Relaxed structures: Zn0.4375Cd0.5625Te/MgTe on Zn0.5Cd0.5Te(001)

Each layer is strained to the substrate's lattice, and an alloy is one quasirandom cell.

A superlattice of the two layers (Cd14Mg24Te48Zn10), relaxed in r2SCAN:
96
Lattice="8.9194 0 0 0 8.9194 0 0 0 38.9768" pbc="T T T"
Zn 0.038 0.015 0.698
Cd 4.439 0.012 0.701
Zn 0.032 4.425 0.717
Cd 4.437 4.436 0.754
Te 6.8 8.918 2.217
Te 2.135 0.088 2.309
Te 6.812 4.458 2.268
Te 2.114 4.363 2.356
Zn 2.174 2.206 3.9
Cd 6.746 2.207 3.946
Cd 2.174 6.704 3.934
Cd 6.759 6.71 3.943
Te 4.341 2.224 5.422
Te 0.125 2.125 5.576
Te 4.464 6.689 5.56
Te 0.009 6.808 5.719
Cd 4.419 0.044 7.215
Zn 0.052 0.055 7.23
Cd 0.036 4.422 7.19
Cd 4.404 4.41 7.201
Te 6.803 0.125 8.744
Te 6.694 4.363 8.838
Te 2.125 0.007 8.871
Te 2.206 4.468 8.959
Zn 2.174 2.218 10.365
Zn 6.752 2.219 10.358
Zn 2.171 6.718 10.378
Cd 6.766 6.732 10.369
Te 4.463 2.202 11.715
Te 4.358 6.714 11.836
Te 0.006 2.229 11.927
Te 0.119 6.698 12.055
Cd 4.418 4.413 13.442
Zn 0.047 0.049 13.476
Cd 4.417 0.045 13.498
Zn 0.047 4.416 13.469
Te 6.798 0.007 14.984
Te 6.787 4.453 14.962
Te 2.123 0.119 15.12
Te 2.136 4.341 15.098
Zn 2.178 2.235 16.708
Cd 6.713 2.236 16.692
Cd 2.188 6.683 16.668
Cd 6.73 6.683 16.666
Te 4.349 2.232 18.242
Te 0.087 2.238 18.331
Te 4.461 6.688 18.331
Te 8.915 6.687 18.425
Mg 4.436 0.023 19.938
Mg 4.436 4.436 19.941
Mg 0.009 0.028 20.005
Mg 0.01 4.437 20.01
Te 2.243 0.005 21.638
Te 6.664 0.02 21.601
Te 6.663 4.44 21.604
Te 2.243 4.454 21.641
Mg 6.677 6.69 23.239
Mg 2.232 2.229 23.288
Mg 6.676 2.229 23.277
Mg 2.231 6.69 23.276
Te 4.458 2.229 24.934
Te 8.91 2.229 24.92
Te 4.465 6.688 24.916
Te 8.903 6.688 24.903
Mg 4.457 4.464 26.571
Mg 8.912 4.463 26.564
Mg 4.457 8.914 26.569
Mg 8.912 8.914 26.563
Te 2.226 4.459 28.214
Te 6.685 4.458 28.217
Te 2.226 8.917 28.212
Te 6.685 8.917 28.215
Mg 2.235 2.227 29.865
Mg 6.679 2.227 29.864
Mg 2.235 6.689 29.863
Mg 6.679 6.689 29.863
Te 4.46 2.225 31.53
Te 8.916 2.225 31.498
Te 4.459 6.689 31.525
Te 8.916 6.69 31.493
Mg 8.915 4.461 33.134
Mg 8.915 8.914 33.142
Mg 4.466 4.46 33.181
Mg 4.466 8.913 33.187
Te 2.207 4.463 34.794
Te 6.717 4.471 34.814
Te 2.208 8.909 34.804
Te 6.715 8.901 34.825
Mg 2.182 2.231 36.432
Mg 6.748 2.231 36.445
Mg 2.182 6.681 36.457
Mg 6.757 6.681 36.499
Te 4.46 2.241 37.976
Te 4.45 6.669 38.02
Te 0.013 2.228 38.176
Te 0.035 6.675 38.228
